Relaxed point defects in MgHfB2O6 (R-3)

Each is one defect in a periodic cell, named by the atoms that it adds and removes. Nearby atoms may have rearranged, and its site needn't be the most stable one. Unless it was free, the lattice is the bulk crystal's, which may come from another functional.

One O vacancy (B26Hf13Mg13O77), relaxed in r2SCAN:
129
Lattice="2.3709 -9.5818 -5.0293 9.4836 -2.7377 5.0293 -7.1127 -6.8442 5.0293" pbc="T T T"
Hf 0.017 -10.932 -2.517
Hf 4.727 -10.916 -2.51
Hf 2.383 -6.943 -2.502
B 2.352 -9.368 -1.353
O -0.666 -12.464 -1.261
O 4.061 -12.469 -1.268
O 6.406 -10.757 -1.263
O 1.647 -10.575 -1.29
O -0.993 -9.585 -1.262
O 3.74 -9.538 -1.292
O 4.033 -6.665 -1.263
B 0.006 -13.666 -1.249
B 7.115 -9.576 -1.247
O 1.4 -5.572 -1.249
B 0.023 -5.52 -1.245
Mg -2.377 -12.315 0.003
Mg 2.374 -12.259 -0.014
Mg 7.114 -12.316 -0.006
Mg -0.04 -8.233 0.048
Mg 4.741 -8.212 -0.003
Mg 2.372 -4.112 0.004
O -1.681 -16.253 1.246
B -2.352 -15.053 1.212
O -3.729 -15.037 1.199
B 2.377 -15.043 1.238
O 10.149 -12.149 1.224
B 4.745 -10.944 1.244
B 9.478 -10.949 1.235
O 3.032 -8.045 1.249
B -2.378 -6.845 1.249
B 2.361 -6.843 1.243
B 7.108 -6.843 1.245
B 0.004 -2.735 1.238
O 0.999 -15.032 1.255
O 5.74 -15.035 1.26
O -1.654 -13.868 1.251
O 3.076 -13.857 1.256
O 7.818 -13.86 1.259
O -4.066 -12.19 1.279
O 0.682 -12.138 1.254
O 5.418 -12.145 1.262
O -1.379 -10.934 1.265
B -0.003 -10.944 1.25
O 3.368 -10.923 1.261
O 8.101 -10.929 1.255
O -4.036 -9.797 1.269
O 0.691 -9.755 1.281
O 5.447 -9.759 1.263
O 10.187 -9.77 1.285
O -1.71 -8.049 1.274
O 7.783 -8.045 1.264
O 0.983 -6.831 1.263
O 5.731 -6.823 1.261
O -1.67 -5.664 1.261
O 3.065 -5.661 1.269
O 0.675 -3.939 1.255
O 5.407 -3.933 1.261
O -1.373 -2.719 1.263
O 3.358 -2.709 1.273
O 0.705 -1.551 1.254
Hf 0.008 -13.683 2.509
Hf 4.742 -13.685 2.51
Hf -2.38 -9.592 2.525
Hf 2.374 -9.578 2.516
Hf 7.113 -9.582 2.515
Hf -0.004 -5.464 2.517
Hf 4.738 -5.467 2.515
O 4.041 -17.605 3.76
O 1.381 -16.442 3.768
B 4.744 -16.42 3.78
O 6.122 -16.434 3.755
O -0.666 -15.216 3.761
O 4.069 -15.22 3.768
O 1.67 -13.502 3.768
O 6.412 -13.499 3.763
B -2.377 -12.323 3.785
O -1 -12.337 3.761
B 2.372 -12.317 3.784
O 3.749 -12.333 3.767
B 7.112 -12.314 3.782
O -3.05 -11.122 3.779
O 1.696 -11.116 3.765
O 6.433 -11.115 3.769
O -5.442 -9.402 3.765
O -0.705 -9.392 3.771
O 4.042 -9.396 3.766
O 8.794 -9.439 3.773
B -4.741 -8.214 3.78
O -3.364 -8.228 3.766
B 0 -8.209 3.785
O 1.378 -8.225 3.766
B 4.745 -8.211 3.784
O 6.124 -8.227 3.768
O -5.413 -7.013 3.756
O -0.672 -7.005 3.765
O 4.069 -7.011 3.763
O 8.843 -7.049 3.762
O -3.062 -5.272 3.759
O 1.663 -5.277 3.764
O 6.412 -5.295 3.763
O -0.986 -4.088 3.759
B 2.364 -4.091 3.781
O 3.742 -4.114 3.765
B 7.115 -4.11 3.776
O 8.492 -4.135 3.761
O 6.442 -2.909 3.752
Mg 2.375 -15.059 5.034
Mg 4.741 -10.962 5.035
Mg -0.004 -10.948 5.031
Mg -2.365 -6.84 5.024
Mg 2.374 -6.838 5.028
Mg 7.121 -6.845 5.027
O 3.368 -13.694 6.303
B 4.748 -13.727 6.29
O 0.702 -12.505 6.292
O 3.045 -10.791 6.292
B -2.38 -9.573 6.279
O 0.997 -9.565 6.291
B 2.374 -9.587 6.274
O 5.73 -9.566 6.291
O -1.667 -8.393 6.291
O 3.078 -8.402 6.289
O 0.68 -6.665 6.289
O 5.422 -6.667 6.29
B 4.749 -5.464 6.273
Hf 2.375 -12.336 7.54
Hf 0.001 -8.207 7.536
Hf 4.745 -8.204 7.539
Mg 2.371 -9.586 10.037
